Relaxed structures: Pnma NiSi(011) on I-42d AgGaS2(101)

3 cells of NiSi(011) on 3 of AgGaS2(101), with [01-1] along [11-1]; the film is strained by +4.2% and −2.0% in the plane and −0.6% along its normal. The learned potential PET-MAD placed the film on the substrate, for up to three pairs of terminations. DFT then relaxed up to 6 Å on each side of the interface, with the rest of the substrate held and the rest of the film rigid, and the same atoms of each slab alone.

The interface (30 Ag, 30 Ga, 60 Ni, 60 S and 60 Si atoms), relaxed in r2SCAN+rVV10:
240
Lattice="-2.8673 5.9002 0 -14.3365 -5.9002 0 0 0 51.2" pbc="T T F"
S -15.687 -2.487 6.554
S -9.953 -2.487 6.554
S -7.085 3.413 6.554
S -12.748 -4.74 7.35
S -9.88 1.16 7.35
S -4.146 1.16 7.35
Ga -14.677 -0.838 7.565
Ga -8.943 -0.838 7.565
Ga -3.208 -0.838 7.565
Ga -11.464 -3.036 8.12
Ga -8.596 2.864 8.12
Ga -2.862 2.864 8.12
S -12.782 -1.187 8.68
S -7.047 -1.187 8.68
S -4.18 4.713 8.68
Ag -14.21 -5.084 9.389
Ag -11.343 0.816 9.389
Ag -5.608 0.816 9.389
S -10.278 -3.425 10.059
S -7.411 2.475 10.059
S -1.677 2.475 10.059
Ag -14.343 -1.609 10.653
Ag -8.609 -1.609 10.653
Ag -5.741 4.291 10.653
S -15.77 0.328 11.507
S -10.036 0.328 11.507
S -4.301 0.328 11.507
Ga -11.469 -3.854 11.943
Ga -8.602 2.046 11.943
Ga -2.867 2.046 11.943
S -12.686 -2.031 12.57
S -6.951 -2.03 12.57
S -4.084 3.87 12.57
Ga -11.469 -0.207 13.196
Ga -5.735 -0.207 13.196
Ga -2.867 5.693 13.196
S -12.903 1.511 13.633
S -7.168 1.511 13.633
S -1.434 1.511 13.633
Ag -14.336 -2.46 14.449
Ag -8.602 -2.46 14.449
Ag -5.735 3.44 14.449
S -15.987 -0.637 15.076
S -10.253 -0.637 15.076
S -4.518 -0.637 15.076
Ag -11.469 -4.714 15.702
Ag -8.602 1.186 15.702
Ag -2.867 1.186 15.702
S -12.903 -2.785 16.519
S -7.168 -2.785 16.519
S -4.301 3.115 16.519
Ga -11.469 -1.067 16.955
Ga -5.735 -1.067 16.955
Ga -2.867 4.833 16.955
S -12.686 0.756 17.582
S -6.951 0.756 17.582
S -1.216 0.756 17.582
Ga -14.336 -3.32 18.208
Ga -8.602 -3.32 18.208
Ga -5.735 2.58 18.208
S -15.77 -1.603 18.645
S -10.036 -1.603 18.645
S -4.301 -1.603 18.645
Ag -14.336 0.326 19.461
Ag -8.602 0.326 19.461
Ag -2.867 0.326 19.461
S -13.12 -3.75 20.088
S -10.253 2.15 20.088
S -4.518 2.15 20.088
Ag -11.469 -1.927 20.714
Ag -5.735 -1.927 20.714
Ag -2.867 3.973 20.714
S -12.903 0.002 21.531
S -7.168 0.002 21.531
S -1.434 0.002 21.531
Ga -14.336 -4.18 21.967
Ga -11.469 1.72 21.967
Ga -5.735 1.72 21.967
S -15.553 -2.357 22.594
S -9.818 -2.357 22.594
S -6.951 3.543 22.594
Ga -14.336 -0.534 23.22
Ga -8.602 -0.534 23.22
Ga -2.867 -0.534 23.22
S -12.903 -4.716 23.657
S -10.036 1.184 23.657
S -4.301 1.184 23.657
Ag -11.469 -2.787 24.473
Ag -8.602 3.113 24.473
Ag -2.867 3.113 24.473
S -13.12 -0.964 25.1
S -7.386 -0.964 25.1
S -4.518 4.937 25.1
Ag -14.183 -5.201 25.776
Ag -5.546 0.712 25.827
Ag -11.137 0.558 25.937
S -9.891 -3.381 26.384
S -7.067 2.688 26.424
S -1.363 2.663 26.421
Ga -8.509 -1.659 26.962
Ga -14.339 -1.488 26.963
Ga -5.702 4.451 26.957
S -15.637 0.25 27.791
S -4.015 0.321 27.81
Ga -11.461 -3.772 28.001
S -9.635 0.078 27.965
Ga -2.831 2.29 28.112
Ga -8.345 1.955 28.156
S -12.557 -1.836 28.329
S -4.128 4.097 28.526
S -6.982 -2.264 28.599
S -6.629 1.537 29.674
S -13.115 1.374 29.778
Ag -5.145 -0.747 29.929
S -1.33 2.414 29.855
Ag -13.948 -5.73 30.22
Ag -13.601 -2.064 30.548
Ag -8.168 -3.327 30.626
Ag -9.518 -0.473 30.607
Ag -5.669 3.728 30.563
Si -7.035 0.938 31.743
Si -10.892 -4.304 31.84
Si -6.18 -2.321 31.795
Si -2.193 2.747 31.823
Si -11.626 -1.074 31.85
Si -1.467 -0.482 31.903
Ni -5.228 -0.505 32.571
Ni -9.095 1.476 32.567
Ni -14.725 -4.549 32.684
Ni -9.951 -2.454 32.682
Ni -16.506 -1.021 32.744
Ni -13.742 -0.548 32.686
Ni -4.201 3.326 32.709
Ni -7.853 -0.892 32.803
Ni -12.563 -2.934 32.852
Ni -11.738 1.007 32.897
Ni -3.043 0.981 32.899
Ni -7.013 2.952 32.895
Si -12.619 -5.093 33.51
Si -14.755 -2.382 33.477
Si -5.236 1.547 33.496
Si -7.864 -3.011 33.583
Si -3.114 -1.134 33.615
Si -9.968 -0.333 33.623
Si -11.075 -2.423 34.607
Si -6.305 -0.525 34.562
Si -13.12 0.268 34.643
Si -1.518 1.468 34.616
Si -8.397 2.201 34.585
Si -3.561 4.214 34.61
Ni -14.058 -5.762 35.325
Ni -9.283 -3.787 35.34
Ni -13.205 -1.881 35.288
Ni -8.396 0.065 35.337
Ni -3.646 2.053 35.301
Ni -7.393 4.032 35.351
Ni -11.966 -4.275 35.623
Ni -15.827 -2.36 35.634
Ni -6.289 1.565 35.614
Ni -7.177 -2.322 35.706
Ni -11.051 -0.385 35.719
Ni -2.426 -0.352 35.694
Si -14.072 -3.706 36.429
Si -9.293 -1.754 36.445
Si -14.853 -0.508 36.422
Si -4.538 0.221 36.418
Si -10.056 1.449 36.439
Si -5.286 3.4 36.419
Si -10.332 -3.929 37.382
Si -5.553 -1.962 37.382
Si -12.453 -1.247 37.396
Si -0.774 0.005 37.382
Si -7.675 0.72 37.396
Si -2.896 2.687 37.396
Ni -12.447 -3.395 38.151
Ni -16.222 -1.375 38.154
Ni -7.668 -1.429 38.151
Ni -2.889 0.538 38.151
Ni -11.443 0.592 38.154
Ni -6.664 2.559 38.154
Ni -15.11 -3.854 38.508
Ni -10.331 -1.887 38.508
Ni -14.103 0.129 38.509
Ni -5.552 0.08 38.508
Ni -9.324 2.095 38.509
Ni -4.545 4.062 38.509
Si -13.349 -5.234 39.279
Si -8.57 -3.267 39.279
Si -14.102 -2.018 39.266
Si -3.791 -1.3 39.279
Si -9.323 -0.051 39.266
Si -4.544 1.915 39.266
Si -11.713 -2.743 40.217
Si -6.934 -0.776 40.217
Si -12.477 0.464 40.204
Si -2.155 1.191 40.217
Si -7.699 2.431 40.204
Si -2.92 4.398 40.204
Ni -15.502 -2.868 40.979
Ni -10.723 -0.902 40.979
Ni -14.573 1.036 40.998
Ni -5.944 1.065 40.979
Ni -9.794 3.002 40.998
Ni -5.016 4.969 40.998
Ni -14.401 -5.352 41.32
Ni -9.622 -3.386 41.32
Ni -13.361 -1.363 41.317
Ni -4.843 -1.419 41.32
Ni -8.582 0.604 41.317
Ni -3.803 2.571 41.317
Si -13.402 -3.506 42.023
Si -8.623 -1.539 42.023
Si -15.486 -0.81 42.009
Si -3.845 0.427 42.023
Si -10.707 1.157 42.009
Si -5.928 3.124 42.009
Si -11.056 -4.048 43.112
Si -6.278 -2.081 43.112
Si -11.825 -0.891 43.081
Si -1.499 -0.115 43.112
Si -7.046 1.076 43.081
Si -2.267 3.042 43.081
Ni -13.976 -0.314 43.702
Ni -9.197 1.653 43.702
Ni -4.418 3.619 43.702
Ni -14.799 -4.183 43.762
Ni -10.021 -2.216 43.762
Ni -5.242 -0.249 43.762
Ni -16.615 -0.713 43.946
Ni -11.836 1.254 43.946
Ni -7.057 3.22 43.946
Ni -12.804 -2.664 44.017
Ni -8.025 -0.697 44.017
Ni -3.246 1.269 44.017
Si -12.732 -4.8 44.698
Si -7.953 -2.833 44.698
Si -14.925 -2.103 44.685
Si -3.174 -0.866 44.698
Si -10.146 -0.137 44.685
Si -5.368 1.83 44.685

The strained slab of Pnma NiSi(011) alone (60 Ni and 60 Si atoms), relaxed in r2SCAN+rVV10:
120
Lattice="-2.8673 5.9002 0 -14.3365 -5.9002 0 0 0 25.92" pbc="T T F"
Si -10.931 -4.369 6.513
Si -6.152 -2.402 6.513
Si -11.622 -1.142 6.525
Si -1.374 -0.435 6.513
Si -6.844 0.824 6.525
Si -2.065 2.791 6.525
Ni -14.722 -4.512 7.323
Ni -9.943 -2.545 7.323
Ni -13.742 -0.586 7.263
Ni -5.164 -0.579 7.323
Ni -8.963 1.381 7.263
Ni -4.184 3.348 7.263
Ni -16.515 -1.031 7.523
Ni -11.736 0.936 7.523
Ni -6.957 2.903 7.523
Ni -12.571 -2.929 7.553
Ni -7.792 -0.962 7.553
Ni -3.014 1.004 7.553
Si -12.62 -5.087 8.165
Si -7.841 -3.12 8.165
Si -14.72 -2.369 8.19
Si -3.062 -1.153 8.165
Si -9.942 -0.402 8.19
Si -5.163 1.565 8.19
Si -13.139 0.26 9.24
Si -8.36 2.227 9.24
Si -3.582 4.193 9.24
Si -11.065 -2.44 9.253
Si -6.286 -0.473 9.253
Si -1.507 1.494 9.253
Ni -14.062 -5.769 9.973
Ni -9.283 -3.802 9.973
Ni -13.182 -1.885 9.964
Ni -4.505 -1.835 9.973
Ni -8.403 0.082 9.964
Ni -3.625 2.049 9.964
Ni -11.968 -4.277 10.283
Ni -15.828 -2.341 10.296
Ni -7.189 -2.311 10.283
Ni -11.049 -0.374 10.296
Ni -2.41 -0.344 10.283
Ni -6.27 1.592 10.296
Si -14.077 -3.711 11.064
Si -9.298 -1.744 11.064
Si -14.835 -0.503 11.057
Si -4.519 0.223 11.064
Si -10.056 1.463 11.057
Si -5.277 3.43 11.057
Si -10.333 -3.903 12.011
Si -5.554 -1.936 12.011
Si -12.455 -1.221 12.025
Si -0.776 0.03 12.011
Si -7.676 0.746 12.025
Si -2.897 2.713 12.025
Ni -12.448 -3.369 12.781
Ni -7.67 -1.403 12.781
Ni -16.223 -1.349 12.783
Ni -11.444 0.618 12.783
Ni -2.891 0.564 12.781
Ni -6.666 2.584 12.783
Ni -15.111 -3.828 13.138
Ni -10.332 -1.861 13.138
Ni -5.554 0.105 13.138
Ni -14.104 0.154 13.139
Ni -9.325 2.121 13.139
Ni -4.546 4.088 13.139
Si -13.35 -5.208 13.909
Si -8.571 -3.241 13.909
Si -14.103 -1.992 13.896
Si -3.792 -1.274 13.909
Si -9.324 -0.025 13.896
Si -4.545 1.941 13.896
Si -11.714 -2.717 14.846
Si -6.936 -0.75 14.846
Si -12.479 0.49 14.834
Si -2.157 1.216 14.846
Si -7.7 2.457 14.834
Si -2.921 4.424 14.834
Ni -15.503 -2.842 15.609
Ni -10.724 -0.876 15.609
Ni -14.575 1.062 15.627
Ni -5.945 1.091 15.609
Ni -9.796 3.028 15.627
Ni -5.017 4.995 15.627
Ni -14.402 -5.327 15.95
Ni -9.624 -3.36 15.95
Ni -4.845 -1.393 15.95
Ni -13.362 -1.337 15.946
Ni -8.583 0.63 15.946
Ni -3.804 2.596 15.946
Si -15.487 -0.784 16.639
Si -10.708 1.183 16.639
Si -5.929 3.15 16.639
Si -13.404 -3.48 16.653
Si -8.625 -1.513 16.653
Si -3.846 0.453 16.653
Si -11.058 -4.022 17.742
Si -6.279 -2.056 17.742
Si -11.826 -0.865 17.711
Si -1.5 -0.089 17.742
Si -7.047 1.101 17.711
Si -2.268 3.068 17.711
Ni -13.977 -0.288 18.331
Ni -9.198 1.679 18.331
Ni -4.42 3.645 18.331
Ni -14.801 -4.157 18.392
Ni -10.022 -2.19 18.392
Ni -5.243 -0.223 18.392
Ni -12.805 -2.638 18.647
Ni -16.616 -0.687 18.575
Ni -8.026 -0.672 18.647
Ni -11.837 1.279 18.575
Ni -3.247 1.295 18.647
Ni -7.058 3.246 18.575
Si -12.733 -4.774 19.328
Si -7.954 -2.807 19.328
Si -14.927 -2.078 19.314
Si -3.175 -0.841 19.328
Si -10.148 -0.111 19.314
Si -5.369 1.856 19.314

The interface (30 Ag, 30 Ga, 60 Ni, 60 S and 60 Si atoms), relaxed in r2SCAN+rVV10:
240
Lattice="-2.8673 5.9002 0 -14.3365 -5.9002 0 0 0 51.2" pbc="T T F"
S -13.467 -0.214 6.605
S -7.732 -0.214 6.605
S -1.998 -0.214 6.605
Ag -11.65 -1.62 7.065
Ag -5.916 -1.62 7.065
Ag -3.048 4.28 7.065
Ag -14.618 -4.791 7.849
Ag -11.75 1.109 7.849
Ag -6.016 1.109 7.849
S -15.654 -2.531 8.379
S -9.92 -2.531 8.379
S -7.052 3.369 8.379
Ga -14.256 -0.691 8.642
Ga -8.521 -0.691 8.642
Ga -2.787 -0.691 8.642
S -12.657 -4.81 9.369
S -9.79 1.09 9.369
S -4.055 1.091 9.369
Ga -11.473 -2.964 10.022
Ga -8.606 2.936 10.022
Ga -2.871 2.936 10.022
S -12.91 -1.25 10.439
S -7.176 -1.25 10.439
S -4.309 4.65 10.439
Ag -14.317 -5.236 11.244
Ag -11.45 0.664 11.244
Ag -5.715 0.664 11.244
S -10.253 -3.424 11.886
S -7.386 2.476 11.886
S -1.651 2.476 11.886
Ag -14.337 -1.601 12.513
Ag -8.602 -1.601 12.513
Ag -5.735 4.3 12.513
S -15.77 0.328 13.329
S -10.036 0.328 13.329
S -4.301 0.328 13.329
Ga -11.469 -3.854 13.766
Ga -8.602 2.046 13.766
Ga -2.867 2.046 13.766
S -12.686 -2.031 14.392
S -6.951 -2.03 14.392
S -4.084 3.87 14.392
Ga -11.469 -0.207 15.019
Ga -5.735 -0.207 15.019
Ga -2.867 5.693 15.019
S -12.903 1.511 15.455
S -7.168 1.511 15.455
S -1.434 1.511 15.455
Ag -14.336 -2.46 16.272
Ag -8.602 -2.46 16.272
Ag -5.735 3.44 16.272
S -15.987 -0.637 16.898
S -10.253 -0.637 16.898
S -4.518 -0.637 16.898
Ag -11.469 -4.714 17.525
Ag -8.602 1.186 17.525
Ag -2.867 1.186 17.525
S -12.903 -2.785 18.341
S -7.168 -2.785 18.341
S -4.301 3.115 18.341
Ga -11.469 -1.067 18.778
Ga -5.735 -1.067 18.778
Ga -2.867 4.833 18.778
S -12.686 0.756 19.404
S -6.951 0.756 19.404
S -1.216 0.756 19.404
Ga -14.336 -3.32 20.031
Ga -8.602 -3.32 20.031
Ga -5.735 2.58 20.031
S -15.77 -1.603 20.467
S -10.036 -1.603 20.467
S -4.301 -1.603 20.467
Ag -14.336 0.326 21.284
Ag -8.602 0.326 21.284
Ag -2.867 0.326 21.284
S -13.12 -3.75 21.91
S -10.253 2.15 21.91
S -4.518 2.15 21.91
Ag -11.469 -1.927 22.537
Ag -5.735 -1.927 22.537
Ag -2.867 3.973 22.537
S -12.903 0.002 23.353
S -7.168 0.002 23.353
S -1.434 0.002 23.353
Ga -14.336 -4.18 23.79
Ga -11.469 1.72 23.79
Ga -5.735 1.72 23.79
S -15.553 -2.357 24.416
S -9.818 -2.357 24.416
S -6.951 3.543 24.416
Ga -14.336 -0.534 25.043
Ga -8.602 -0.534 25.043
Ga -2.867 -0.534 25.043
S -9.994 1.242 25.45
S -12.934 -4.778 25.533
S -4.367 1.104 25.567
Ag -11.384 -2.953 26.324
Ag -2.801 2.955 26.331
Ag -8.643 3.226 26.379
S -12.96 -0.992 26.794
S -4.457 4.827 26.836
S -7.413 -0.771 26.909
Ag -11.501 0.971 27.435
Ag -14.073 -5.469 27.754
Ag -5.642 0.978 27.896
S -15.526 -3.433 28.205
S -9.975 -3.091 28.436
S -7.246 2.873 28.486
Ga -14.094 -1.75 28.576
Ga -8.794 -1.18 28.68
Ga -5.673 4.488 28.686
S -15.31 -0.115 29.521
S -9.984 0.639 29.453
S -3.62 0.559 29.584
S -7.022 -1.254 30.07
S -12.532 -2.123 30.3
Ga -2.12 2.488 30.335
S -4.181 3.897 30.329
Ga -10.498 -3.54 30.662
Ga -8.076 2.925 30.701
Si -15.313 -0.857 31.636
Si -10.152 0.798 31.661
Si -5.643 2.766 31.722
Si -13.195 -3.631 31.79
Si -3.63 0.198 31.792
Si -8.115 -1.729 31.871
Ni -15.341 -3.071 32.348
Ni -14.228 0.93 32.516
Ni -4.677 4.698 32.451
Ni -9.148 -3.603 32.589
Ni -13.274 -1.539 32.641
Ni -10.253 -1.262 32.593
Ni -4.409 -1.674 32.735
Ni -5.63 0.74 32.665
Ni -9.347 2.608 32.67
Ni -13.974 -5.477 32.802
Ni -3.569 2.232 32.937
Ni -8.264 0.237 33.02
Si -12.061 0.181 33.377
Si -1.758 0.919 33.429
Si -11.444 -2.916 33.536
Si -2.596 4.168 33.493
Si -6.483 -1.132 33.581
Si -7.27 2.127 33.642
Si -14.512 -2.426 34.423
Si -12.41 -5.09 34.535
Si -5.703 4.65 34.488
Si -9.777 -0.443 34.6
Si -4.942 1.506 34.639
Si -10.563 2.711 34.554
Ni -9.798 -2.592 35.239
Ni -13.545 -0.583 35.246
Ni -14.536 -4.561 35.265
Ni -4.938 -0.66 35.287
Ni -8.761 1.394 35.305
Ni -3.917 3.344 35.322
Ni -2.817 0.863 35.53
Ni -12.441 -3.051 35.637
Ni -16.174 -1.052 35.584
Ni -7.653 -1.104 35.603
Ni -11.451 0.891 35.575
Ni -6.614 2.871 35.7
Si -11.463 -1.215 36.389
Si -6.647 0.716 36.386
Si -13.539 1.472 36.372
Si -1.825 2.704 36.355
Si -8.754 3.44 36.393
Si -3.958 5.405 36.369
Si -13.805 -3.931 37.347
Si -9.027 -1.964 37.347
Si -14.551 -0.713 37.334
Si -4.248 0.003 37.347
Si -9.772 1.254 37.334
Si -4.994 3.221 37.334
Ni -12.795 -2.092 38.105
Ni -16.666 -0.179 38.103
Ni -8.016 -0.126 38.105
Ni -11.888 1.787 38.103
Ni -3.237 1.841 38.105
Ni -7.109 3.754 38.103
Ni -11.683 -4.571 38.46
Ni -15.455 -2.556 38.461
Ni -6.904 -2.605 38.46
Ni -10.676 -0.589 38.461
Ni -2.125 -0.638 38.46
Ni -5.897 1.378 38.461
Si -10.675 -2.735 39.218
Si -5.896 -0.769 39.218
Si -12.789 -0.051 39.231
Si -1.117 1.198 39.218
Si -8.01 1.916 39.231
Si -3.231 3.882 39.231
Si -13.829 -2.22 40.156
Si -9.05 -0.253 40.156
Si -15.932 0.473 40.168
Si -4.272 1.714 40.156
Si -11.154 2.44 40.168
Si -6.375 4.407 40.168
Ni -12.075 -3.586 40.931
Ni -15.925 -1.648 40.95
Ni -7.296 -1.619 40.931
Ni -11.146 0.318 40.95
Ni -2.517 0.348 40.931
Ni -6.367 2.285 40.95
Ni -14.713 -4.047 41.268
Ni -9.934 -2.08 41.268
Ni -13.842 -0.17 41.272
Ni -5.155 -0.114 41.268
Ni -9.063 1.797 41.272
Ni -4.284 3.764 41.272
Si -12.059 -1.527 41.961
Si -7.28 0.44 41.961
Si -12.843 1.677 41.975
Si -2.501 2.406 41.961
Si -8.064 3.643 41.975
Si -3.285 5.61 41.975
Si -13.176 -3.575 43.033
Si -8.398 -1.609 43.033
Si -3.619 0.358 43.033
Si -15.276 -0.832 43.064
Si -10.497 1.135 43.064
Si -5.718 3.101 43.064
Ni -15.328 -2.998 43.653
Ni -10.549 -1.031 43.653
Ni -5.77 0.935 43.653
Ni -14.24 1 43.714
Ni -9.461 2.967 43.714
Ni -4.682 4.934 43.714
Ni -13.188 -1.431 43.897
Ni -8.409 0.536 43.897
Ni -3.63 2.503 43.897
Ni -14.156 -5.348 43.969
Ni -9.377 -3.382 43.969
Ni -4.598 -1.415 43.969
Si -11.498 -2.821 44.637
Si -6.72 -0.854 44.637
Si -12.172 0.383 44.65
Si -1.941 1.113 44.637
Si -7.393 2.35 44.65
Si -2.614 4.316 44.65
